Relaxed point defects in SiGe3O8Sr12 (P42/nmc)

Each is one defect in a periodic cell, named by the atoms that it adds and removes. Nearby atoms may have rearranged, and its site needn't be the most stable one. Unless it was free, the lattice is the bulk crystal's, which may come from another functional.

Ge in place of one Sr atom (Ge7O16Si2Sr23, charge +1, atomic moments summing to 0.5 μB), loosely relaxed in r2SCAN:
48
Lattice="10.1012 0 0 0 10.1012 0 0 0 10.2067" pbc="T T T"
Sr 2.42 7.673 0.026
Sr 7.649 7.686 0.011
Ge 5.029 5.232 0.105
Si 0.002 10.018 0.125
Ge 10.075 5.187 0.194
O 0.052 1.409 0.785
O 0.01 9.026 1.421
Sr 5.055 2.055 2.194
Sr 3.044 5.012 2.419
Sr 7.092 5.005 2.374
Sr 5.04 8.045 2.367
O 2.53 2.507 2.524
O 7.587 2.501 2.51
O 7.6 7.562 2.642
Sr 2.1 0.004 2.685
Sr 0.012 2.934 2.745
Sr 10.099 7.028 2.712
O 2.486 7.557 2.658
Sr 8.014 10.086 2.676
O 5.032 3.751 4.104
O 5.022 6.357 4.101
Ge 5.052 10.053 5.025
Sr 2.992 2.602 5.149
Sr 7.118 2.622 5.123
Si 5.062 5.062 5.079
Sr 2.856 7.4 5.143
Sr 7.241 7.418 5.133
Ge 10.067 0.454 5.221
Ge 0.029 4.893 5.172
O 6.422 5.096 5.957
O 3.775 5.102 6.063
Ge 0.014 2.632 6.359
Sr 2.943 0.08 7.595
Sr 7.146 0.086 7.586
O 2.48 7.545 7.623
O 7.613 7.564 7.625
Sr 10.1 8.213 7.639
O 2.776 2.561 7.691
O 7.339 2.57 7.687
Sr 2.003 4.965 7.768
Sr 8.101 4.97 7.757
Sr 5.037 7.134 7.848
Sr 5.054 3.031 8.166
O 1.271 9.732 9.368
O 8.748 9.829 9.459
Sr 2.122 2.408 10.102
Sr 8.046 2.368 10.071
Ge 5.017 10.06 10.094

Ge in place of one Sr atom (Ge7O16Si2Sr23, charge -3, atomic moments summing to 0.4 μB), relaxed in r2SCAN:
48
Lattice="10.1012 0 0 0 10.1012 0 0 0 10.2067" pbc="T T T"
Si 0.004 0.06 0.149
Ge 0.002 5.34 0.13
Sr 2.477 7.901 0.071
Sr 7.638 7.924 0.085
O 0.027 1.556 0.788
O 10.086 9.158 1.429
Sr 3.067 5.106 2.249
Sr 7.023 5.095 2.257
Sr 5.056 2.072 2.411
O 2.575 2.647 2.48
O 7.547 2.638 2.462
Sr 0.002 3.229 2.595
O 2.584 7.602 2.589
O 7.513 7.599 2.603
Sr 5.047 8.234 2.602
Sr 10.096 7.127 2.732
Sr 1.947 0.077 2.974
Sr 8.149 0.086 2.994
O 5.101 3.937 3.975
O 5.032 6.502 4.253
Ge 10.086 1.385 5.012
Sr 2.652 2.933 5.14
Si 5.051 5.118 5.094
Ge 5.057 0.14 5.18
Sr 7.446 2.97 5.16
Sr 2.659 7.229 5.181
Sr 7.443 7.249 5.184
Ge 10.099 5.134 5.253
Ge 0.012 9.036 5.265
O 3.705 5.029 5.984
O 6.375 5.08 6.021
Sr 2.304 0.106 7.208
Sr 7.807 0.117 7.203
O 2.677 2.512 7.722
O 7.424 2.531 7.719
Sr 0.002 7.439 7.728
O 2.566 7.522 7.743
O 7.551 7.541 7.753
Sr 5.058 7.599 7.914
Sr 5.053 2.414 7.963
Sr 2.254 4.909 7.99
Sr 7.828 4.94 8.004
O 1.334 9.942 9.46
O 8.763 9.98 9.469
Ge 5.051 5.063 10.061
Ge 5.047 0.004 10.2
Sr 2.298 2.227 10.171
Sr 7.847 2.233 10.154

Sr in place of one O atom (Ge6O15Si2Sr25, charge +2), loosely relaxed in r2SCAN:
48
Lattice="10.1012 0 0 0 10.1012 0 0 0 10.2067" pbc="T T T"
Sr 10.086 3.223 1.215
O 0.025 9.337 1.258
Sr 2.921 5.076 2.231
Sr 5.029 2.063 2.301
Sr 7.136 5.082 2.266
O 2.147 2.53 2.448
O 7.957 2.531 2.453
O 2.542 7.562 2.543
O 7.569 7.565 2.536
Sr 5.05 8.081 2.468
Sr 0.003 7.212 2.663
Sr 2.069 10.021 2.809
Sr 8.044 10.017 2.783
Sr 0.001 2.563 3.915
O 5.048 3.816 3.986
O 5.081 6.435 4.255
Ge 5.048 0.135 4.858
Sr 2.92 2.714 5.115
Sr 7.171 2.691 5.119
Si 5.057 5.045 5.065
Sr 2.665 7.223 5.109
Sr 7.458 7.251 5.113
Ge 10.1 5.175 5.24
Ge 10.086 9.942 5.194
O 3.759 4.937 6.04
O 6.342 4.901 6.051
Sr 3.006 9.99 7.302
Sr 7.113 9.976 7.305
Sr 0.007 1.928 7.541
O 2.573 2.437 7.581
O 7.548 2.424 7.592
O 2.621 7.51 7.604
O 7.476 7.5 7.607
Sr 0.004 8.026 7.609
Sr 5.059 3.05 7.696
Sr 2.032 4.997 7.827
Sr 8.071 4.99 7.814
Sr 5.049 6.961 7.872
O 8.787 9.932 9.181
O 1.305 9.958 9.158
Sr 2.709 2.037 9.987
Sr 7.395 1.995 9.989
Si 0 0.235 10.132
Ge 0.005 5.728 10.065
Ge 5.036 9.996 10.061
Ge 5.05 4.814 10.186
Sr 2.409 7.903 10.165
Sr 7.679 7.859 10.153

Sr in place of one O atom (Ge6O15Si2Sr25, charge -2), loosely relaxed in r2SCAN:
48
Lattice="10.1012 0 0 0 10.1012 0 0 0 10.2067" pbc="T T T"
Si 0.117 0.319 0.011
Sr 2.269 7.905 0.004
Sr 0.645 3.208 0.781
O 10.061 9.095 1.122
Sr 7.366 5.021 2.023
Sr 2.943 5.005 2.29
Sr 5.003 2.084 2.373
Sr 5.035 8.016 2.446
O 2.529 7.534 2.574
O 7.549 7.54 2.56
O 2.405 2.506 2.655
O 7.47 2.543 2.664
Sr 0.006 7.186 2.708
Sr 1.988 10.08 2.769
Sr 8.075 10.059 2.756
Sr 9.967 2.683 3.482
O 4.904 3.848 4.062
O 4.987 6.476 4.352
Ge 5.063 0.062 4.907
Sr 7.139 2.727 5.096
Sr 2.792 2.757 5.116
Si 4.993 5.067 5.131
Sr 2.638 7.212 5.132
Sr 7.402 7.265 5.1
Ge 10.054 9.978 5.127
Ge 10.092 5.09 5.31
O 6.319 4.922 6.06
O 3.73 4.953 6.147
Sr 2.956 9.973 7.246
Sr 7.13 10.032 7.36
Sr 10.068 1.947 7.473
O 2.628 2.37 7.537
O 7.507 2.455 7.594
O 2.603 7.482 7.621
O 7.485 7.553 7.596
Sr 10.099 8.067 7.592
Sr 5.065 3.049 7.713
Sr 8.048 5.003 7.852
Sr 2.051 4.964 7.971
Sr 5.057 7.069 8.006
O 1.279 9.837 9.046
O 8.846 10.088 9.17
Sr 2.843 1.766 9.906
Ge 5.117 9.874 10.047
Sr 7.539 2.064 10.091
Ge 9.947 5.78 10.09
Ge 4.995 4.817 10.184
Sr 7.849 8.041 10.198

Sr in place of one O atom (Ge6O15Si2Sr25, charge +1, atomic moments summing to 0.3 μB), loosely relaxed in r2SCAN:
48
Lattice="10.1012 0 0 0 10.1012 0 0 0 10.2067" pbc="T T T"
Sr 10.044 3.198 1.061
O 0.038 9.09 1.155
Sr 2.895 5.057 2.206
Sr 5.052 2.081 2.307
Sr 7.134 5.067 2.269
O 2.239 2.563 2.458
O 7.83 2.566 2.47
Sr 5.051 8.084 2.467
O 2.548 7.559 2.565
O 7.569 7.563 2.556
Sr 0.004 7.174 2.71
Sr 2.03 10.046 2.773
Sr 8.088 10.032 2.754
Sr 0.002 2.624 3.784
O 5.056 3.837 3.995
O 5.092 6.455 4.292
Ge 5.044 0.135 4.874
Sr 2.91 2.722 5.104
Sr 7.186 2.693 5.11
Si 5.062 5.054 5.084
Sr 2.687 7.239 5.114
Sr 7.448 7.261 5.123
Ge 10.089 9.965 5.161
Ge 10.097 5.159 5.291
O 3.758 4.94 6.049
O 6.345 4.899 6.071
Sr 3.002 10.004 7.314
Sr 7.123 9.982 7.306
Sr 0.006 1.931 7.52
O 2.594 2.435 7.574
O 7.52 2.41 7.582
O 2.618 7.524 7.611
O 7.486 7.508 7.62
Sr 0.011 8.028 7.587
Sr 5.058 3.049 7.698
Sr 2.039 4.997 7.846
Sr 8.068 4.981 7.85
Sr 5.049 7.002 7.933
O 1.294 10.001 9.165
O 8.791 9.954 9.189
Sr 7.411 1.946 9.989
Sr 2.679 2.023 9.998
Ge 0.03 5.751 10.065
Ge 5.029 9.977 10.058
Si 10.098 0.202 10.202
Ge 5.056 4.81 10.18
Sr 2.338 7.925 10.193
Sr 7.753 7.867 10.182

Sr in place of one O atom (Ge6O15Si2Sr25, charge -1, atomic moments summing to 0.4 μB), relaxed in r2SCAN:
48
Lattice="10.1012 0 0 0 10.1012 0 0 0 10.2067" pbc="T T T"
Si 0.064 0.281 0.004
Sr 2.269 7.863 0.004
Sr 0.499 3.248 0.837
O 10.061 9.085 1.115
Sr 7.352 5.047 2.064
Sr 2.986 5.018 2.308
Sr 5.048 2.078 2.351
Sr 5.034 8.033 2.444
O 2.42 2.519 2.592
O 7.591 2.543 2.607
O 2.525 7.544 2.567
O 7.547 7.556 2.567
Sr 0.005 7.183 2.703
Sr 8.082 10.048 2.761
Sr 2.01 10.073 2.775
Sr 10.009 2.673 3.551
O 4.943 3.825 4.064
O 4.965 6.455 4.311
Ge 5.053 0.075 4.894
Sr 2.842 2.719 5.111
Sr 7.152 2.736 5.092
Si 4.997 5.063 5.117
Sr 2.628 7.22 5.133
Sr 7.387 7.267 5.102
Ge 10.083 9.967 5.146
Ge 10.097 5.099 5.318
O 6.323 4.951 6.049
O 3.735 4.945 6.135
Sr 2.965 9.964 7.276
Sr 7.129 10.028 7.345
Sr 10.083 1.961 7.476
O 2.624 2.369 7.56
O 7.505 2.457 7.586
O 2.593 7.482 7.628
O 7.475 7.554 7.592
Sr 10.089 8.047 7.597
Sr 5.06 3.044 7.723
Sr 8.034 5.015 7.836
Sr 2.042 4.956 7.949
Sr 5.044 7.052 7.97
O 1.292 9.87 9.122
O 8.823 10.058 9.174
Sr 2.787 1.819 9.949
Ge 5.11 9.926 10.044
Sr 7.538 2.043 10.058
Ge 9.944 5.785 10.069
Ge 5.011 4.827 10.189
Sr 7.799 8.004 10.188

Sr in place of one Ge atom (Ge5O16Si2Sr25, charge -2, atomic moments summing to 0.6 μB), loosely relaxed in r2SCAN:
48
Lattice="10.1012 0 0 0 10.1012 0 0 0 10.2067" pbc="T T T"
Sr 2.353 2.319 0.001
Sr 2.476 7.746 0.02
Si 0.076 9.949 0.022
Ge 4.465 5.04 0.053
Sr 0.098 5.223 0.097
O 0.054 8.507 0.801
O 10.019 0.974 1.194
Sr 6.918 5.069 2.231
Sr 5.035 2.078 2.272
Sr 5.048 8.1 2.365
O 7.528 2.49 2.511
O 7.526 7.689 2.543
O 2.51 2.461 2.61
Sr 1.982 0.001 2.695
Sr 2.878 5.07 2.695
O 2.578 7.68 2.668
Sr 8.007 0.025 2.797
Sr 10.047 2.912 2.845
Sr 10.064 7.162 2.92
O 5.216 3.76 4.098
O 5.245 6.38 4.162
Ge 5.087 0.058 4.946
Sr 2.848 2.536 5.086
Sr 7.284 2.724 5.084
Si 4.979 5.049 5.06
Sr 7.333 7.407 5.078
Sr 2.887 7.589 5.11
Ge 0.015 10.076 5.073
Ge 9.906 5.026 5.234
O 3.411 5.063 5.469
O 5.922 4.996 6.386
Sr 0.027 2.087 7.358
Sr 0.01 7.992 7.393
Sr 7.168 10.096 7.409
O 2.685 2.48 7.565
O 7.567 2.461 7.596
Sr 2.122 5.064 7.589
O 2.738 7.626 7.552
O 7.526 7.621 7.555
Sr 3.112 10.096 7.577
Sr 8.023 5.021 7.771
Sr 5.12 2.986 8.035
Sr 5.142 7.045 7.991
O 8.963 10.033 9.144
O 1.473 0.008 9.42
Ge 5.184 -0.001 10.073
Sr 7.896 2.154 10.196
Sr 7.755 7.894 10.189

Sr in place of one Ge atom (Ge5O16Si2Sr25, charge -4), relaxed in r2SCAN:
48
Lattice="10.1012 0 0 0 10.1012 0 0 0 10.2067" pbc="T T T"
Sr 2.292 2.358 0.015
Sr 2.357 7.707 0.026
Ge 4.381 5.024 0.066
Sr 0.149 5.21 0.058
Si 0.085 10.007 0.057
O 0.032 8.66 0.993
O 10.058 1.111 1.154
Sr 5.023 2.057 2.237
Sr 6.905 5.046 2.184
Sr 5.036 8.055 2.266
O 7.491 2.439 2.523
O 7.514 7.633 2.524
O 2.521 2.437 2.634
Sr 2.858 5.055 2.742
O 2.56 7.663 2.696
Sr 1.95 10.083 2.677
Sr 8.016 10.099 2.794
Sr 10.041 2.929 2.877
Sr 10.041 7.181 3.02
O 5.191 3.74 4.086
O 5.175 6.358 4.108
Ge 5.104 0.02 4.939
Si 4.976 5.037 5.038
Ge 0.04 0.032 5.054
Sr 2.874 2.497 5.09
Sr 7.273 2.754 5.069
Sr 7.269 7.337 5.069
Sr 2.98 7.604 5.107
Ge 9.894 5.001 5.269
O 3.426 5.036 5.505
O 5.987 5.035 6.31
Sr 0.025 2.155 7.313
Sr 0.017 7.952 7.268
Sr 7.199 -0.001 7.399
O 2.744 7.615 7.542
O 7.545 7.621 7.539
O 2.691 2.462 7.562
O 7.549 2.473 7.571
Sr 2.141 5.064 7.594
Sr 3.091 10.081 7.606
Sr 8.052 5.025 7.793
Sr 5.118 2.942 8.063
Sr 5.154 7.099 8.06
O 8.973 10.055 9.182
O 1.503 10.089 9.485
Ge 5.231 10.093 10.021
Sr 7.922 2.196 10.179
Sr 7.855 7.899 10.173

Sr in place of one Ge atom (Ge5O16Si2Sr25, charge -1, atomic moments summing to 0.3 μB), loosely relaxed in r2SCAN:
48
Lattice="10.1012 0 0 0 10.1012 0 0 0 10.2067" pbc="T T T"
Sr 7.825 2.122 0
Sr 7.713 7.9 0.006
Si 0.056 9.94 0.031
Ge 4.693 5.049 0.072
Sr 0.074 5.195 0.07
O 0.068 8.479 0.775
O 9.998 0.948 1.218
Sr 5.068 2.046 2.327
Sr 6.945 5.063 2.33
Sr 5.068 8.128 2.395
O 7.558 2.496 2.534
O 2.54 2.461 2.579
O 2.57 7.633 2.611
O 7.549 7.709 2.564
Sr 2.003 0.005 2.691
Sr 2.971 5.052 2.662
Sr 8.038 0.045 2.833
Sr 10.08 2.97 2.762
Sr 10.072 7.194 2.932
O 5.232 3.769 4.09
O 5.265 6.381 4.161
Ge 5.076 0.05 4.962
Sr 2.784 2.545 5.073
Sr 7.312 2.726 5.103
Si 4.978 5.052 5.056
Sr 7.337 7.433 5.102
Sr 2.851 7.575 5.086
Ge 0.061 10.079 5.089
Ge 9.871 5.028 5.222
O 3.406 5.064 5.452
O 5.908 4.99 6.387
Sr 0.013 2.06 7.43
Sr 10.1 7.993 7.432
Sr 7.127 10.09 7.428
Sr 2.094 5.059 7.54
O 2.706 7.62 7.535
Sr 3.067 10.099 7.522
O 2.646 2.506 7.574
O 7.539 2.455 7.619
O 7.509 7.613 7.59
Sr 7.983 5.013 7.759
Sr 5.107 7.075 7.93
Sr 5.099 2.96 7.964
O 8.917 10.028 9.18
O 1.433 0.032 9.396
Ge 5.137 0.003 10.064
Sr 2.449 2.285 10.198
Sr 2.515 7.807 10.201

Sr in place of one Ge atom (Ge5O16Si2Sr25, charge -3, atomic moments summing to 0.4 μB), loosely relaxed in r2SCAN:
48
Lattice="10.1012 0 0 0 10.1012 0 0 0 10.2067" pbc="T T T"
Sr 2.257 2.363 0.007
Sr 2.487 7.741 0.031
Si 0.084 9.933 0.029
Ge 4.421 5.036 0.075
Sr 0.083 5.277 0.109
O 0.058 8.503 0.827
O 10.024 0.968 1.193
Sr 5.02 2.101 2.232
Sr 6.965 5.062 2.199
Sr 5.049 8.101 2.375
O 7.517 2.481 2.521
O 2.508 2.432 2.635
O 7.502 7.71 2.55
Sr 2.841 5.055 2.709
O 2.589 7.684 2.682
Sr 1.985 10.093 2.706
Sr 7.988 0.02 2.802
Sr 10.041 2.879 2.887
Sr 10.05 7.173 2.922
O 5.184 3.757 4.094
O 5.229 6.384 4.154
Ge 5.093 0.053 4.927
Sr 2.889 2.536 5.082
Sr 7.255 2.746 5.076
Si 4.975 5.055 5.051
Sr 7.332 7.38 5.066
Sr 2.892 7.596 5.118
Ge 0.026 10.047 5.074
Ge 9.91 5.018 5.224
O 3.414 5.072 5.484
O 5.938 4.997 6.364
Sr 0.031 2.147 7.318
Sr 0.017 8.007 7.407
Sr 7.188 10.094 7.39
O 2.748 7.63 7.547
O 7.524 7.621 7.533
O 2.687 2.479 7.557
O 7.565 2.456 7.575
Sr 2.131 5.066 7.596
Sr 3.1 10.091 7.588
Sr 8.045 5.013 7.753
Sr 5.145 7.059 7.99
Sr 5.123 2.967 8.064
O 8.979 9.994 9.141
O 1.492 10.083 9.444
Ge 5.211 10.094 10.063
Sr 7.964 2.167 10.181
Sr 7.752 7.911 10.189

Si in place of one O atom (Ge6O15Si3Sr24, charge -2), loosely relaxed in r2SCAN:
48
Lattice="10.1012 0 0 0 10.1012 0 0 0 10.2067" pbc="T T T"
Sr 7.923 2.046 0.091
Sr 2.183 2.058 0.096
Ge 5.015 5.225 0.061
Ge 10.089 4.74 0.25
Si 10.099 0.398 1.593
Sr 2.683 5.082 2.129
Sr 7.413 5.076 2.096
Sr 5.04 2.296 2.361
Sr 10.095 7.487 2.449
Sr 5.049 7.918 2.364
O 2.536 7.584 2.539
O 7.558 7.579 2.544
O 2.587 2.642 2.696
O 7.498 2.65 2.694
Sr 10.098 2.961 3.004
Sr 7.695 0.063 3.145
Sr 2.408 0.069 3.168
O 5.037 3.758 4.35
O 5.045 6.431 4.288
Ge 5.055 0.04 4.937
Sr 2.642 7.225 5.094
Sr 7.457 7.227 5.095
Ge 0.015 0.038 5.158
Sr 2.778 2.929 5.204
Sr 7.305 2.937 5.202
Si 5.042 5.113 5.218
Ge 10.096 5.179 5.284
O 6.343 5.143 6.198
O 3.74 5.153 6.196
Sr 3.047 0.034 7.306
Sr 7.055 0.025 7.313
Sr 0.006 8.015 7.339
Sr 0 1.975 7.472
O 2.59 7.597 7.621
O 7.522 7.584 7.623
O 2.594 2.604 7.69
O 7.519 2.596 7.685
Sr 5.052 7.039 7.768
Sr 2.05 5.044 8.021
Sr 8.056 5.049 7.997
Sr 5.057 2.965 8.129
O 8.83 0.128 8.81
O 1.309 0.152 8.838
O 0.022 8.163 9.761
Si 0.012 9.828 9.765
Ge 5.067 0.103 10.1
Sr 2.462 8.068 10.139
Sr 7.664 8.05 10.128

Si in place of one O atom (Ge6O15Si3Sr24, charge -1, atomic moments summing to 0.5 μB), loosely relaxed in r2SCAN:
48
Lattice="10.1012 0 0 0 10.1012 0 0 0 10.2067" pbc="T T T"
Sr 2.201 2.084 0.091
Sr 7.901 2.077 0.086
Ge 5.02 5.235 0.061
Ge 10.092 4.686 0.241
Si 0 0.448 1.67
Sr 2.692 5.087 2.134
Sr 7.412 5.08 2.1
Sr 5.041 2.348 2.331
Sr 10.096 7.47 2.398
Sr 5.05 7.88 2.357
O 2.538 7.594 2.517
O 7.559 7.588 2.523
O 2.595 2.65 2.682
O 7.494 2.658 2.681
Sr 0.001 2.996 3.002
Sr 2.51 0.071 3.103
Sr 7.586 0.069 3.097
O 5.042 3.785 4.32
O 5.044 6.458 4.317
Ge 5.045 0.073 4.965
Ge 0.008 10.096 5.05
Sr 2.635 7.236 5.093
Sr 7.466 7.236 5.093
Sr 2.803 2.91 5.19
Sr 7.291 2.928 5.189
Si 5.044 5.12 5.217
Ge 10.094 5.189 5.282
O 3.744 5.138 6.199
O 6.343 5.131 6.201
Sr 7.047 0.029 7.347
Sr 3.074 0.039 7.36
Sr 0.007 8.007 7.381
Sr 10.099 1.977 7.494
O 2.574 7.603 7.619
O 7.537 7.593 7.619
O 2.579 2.581 7.687
O 7.534 2.578 7.681
Sr 5.052 7.039 7.727
Sr 2.048 5.029 8
Sr 8.06 5.039 7.981
Sr 5.058 2.994 8.102
O 1.285 0.135 8.888
O 8.834 0.122 8.881
O 0.016 8.132 9.839
Si 0.009 9.788 9.841
Ge 5.065 0.107 10.132
Sr 2.498 8.027 10.121
Sr 7.617 8.021 10.116

Si in place of one Sr atom (Ge6O16Si3Sr23, charge +2), loosely relaxed in r2SCAN:
48
Lattice="10.1012 0 0 0 10.1012 0 0 0 10.2067" pbc="T T T"
Sr 2.454 7.619 0.023
Sr 7.636 7.683 0.015
Ge 5.021 5.207 0.081
Si 0.01 10.012 0.133
Ge 10.072 5.209 0.181
O 0.069 1.43 0.719
O 10.091 9.087 1.48
Sr 5.059 2.062 2.198
Sr 7.059 4.994 2.362
Sr 5.046 8.024 2.362
O 2.533 2.5 2.514
O 7.59 2.487 2.498
Sr 3.065 4.998 2.453
Sr 0.008 2.943 2.618
Sr 2.112 0.009 2.66
Sr 10.098 7.057 2.694
O 7.605 7.548 2.658
O 2.483 7.553 2.67
Sr 7.992 10.083 2.702
O 5.056 3.745 4.086
O 5.043 6.351 4.104
Ge 5.074 10.037 5.038
Sr 3.037 2.556 5.147
Sr 7.085 2.609 5.127
Si 5.047 5.048 5.072
Sr 2.897 7.419 5.134
Sr 7.201 7.4 5.136
Ge 10.079 4.844 5.18
Ge 10.084 0.472 5.299
Si 0.013 2.67 5.944
O 3.709 5.071 5.985
O 6.374 5.079 6.002
Sr 2.95 0.072 7.639
Sr 7.164 0.076 7.595
O 2.475 7.524 7.604
O 7.624 7.545 7.617
O 2.776 2.552 7.699
O 7.358 2.559 7.705
Sr -0.001 8.17 7.714
Sr 2.024 4.95 7.756
Sr 8.069 4.953 7.781
Sr 5.047 7.124 7.859
Sr 5.061 3.002 8.175
O 1.289 9.677 9.406
O 8.769 9.793 9.455
Sr 8.014 2.32 10.073
Sr 2.171 2.407 10.102
Ge 5.031 10.043 10.1

Si in place of one Sr atom (Ge6O16Si3Sr23, charge +1, atomic moments summing to 0.4 μB), relaxed in r2SCAN:
48
Lattice="10.1012 0 0 0 10.1012 0 0 0 10.2067" pbc="T T T"
Sr 2.412 7.609 0.007
Sr 7.677 7.678 0.008
Ge 5.01 5.235 0.101
Si 0.009 10.007 0.112
Ge 10.077 5.182 0.181
O 0.08 1.402 0.759
O 10.082 9.033 1.42
Sr 5.062 2.046 2.187
Sr 3.043 4.992 2.445
Sr 7.089 4.983 2.354
Sr 5.044 8.031 2.356
O 2.541 2.495 2.523
O 7.589 2.48 2.499
O 7.602 7.542 2.648
Sr 0.01 2.919 2.723
Sr 10.1 7.019 2.688
O 2.485 7.548 2.656
Sr 2.087 10.098 2.651
Sr 8.012 10.066 2.696
O 5.058 3.731 4.101
O 5.041 6.34 4.099
Ge 5.068 10.029 5.018
Sr 7.123 2.608 5.137
Si 5.047 5.042 5.075
Sr 2.884 7.418 5.132
Sr 7.221 7.391 5.132
Ge 10.083 0.524 5.224
Sr 2.991 2.562 5.156
Ge 10.086 4.875 5.15
O 3.71 5.072 5.989
O 6.368 5.085 6.014
Si 0.006 2.688 6.2
Sr 2.959 0.08 7.627
Sr 7.148 0.085 7.586
O 2.486 7.529 7.602
O 7.62 7.557 7.616
Sr 0.004 8.205 7.639
O 2.796 2.555 7.705
O 7.334 2.562 7.705
Sr 1.977 4.945 7.733
Sr 8.118 4.952 7.761
Sr 5.051 7.115 7.857
Sr 5.062 3.02 8.195
O 1.283 9.688 9.373
O 8.764 9.825 9.431
Sr 8.052 2.342 10.069
Sr 2.137 2.442 10.108
Ge 5.037 10.044 10.105
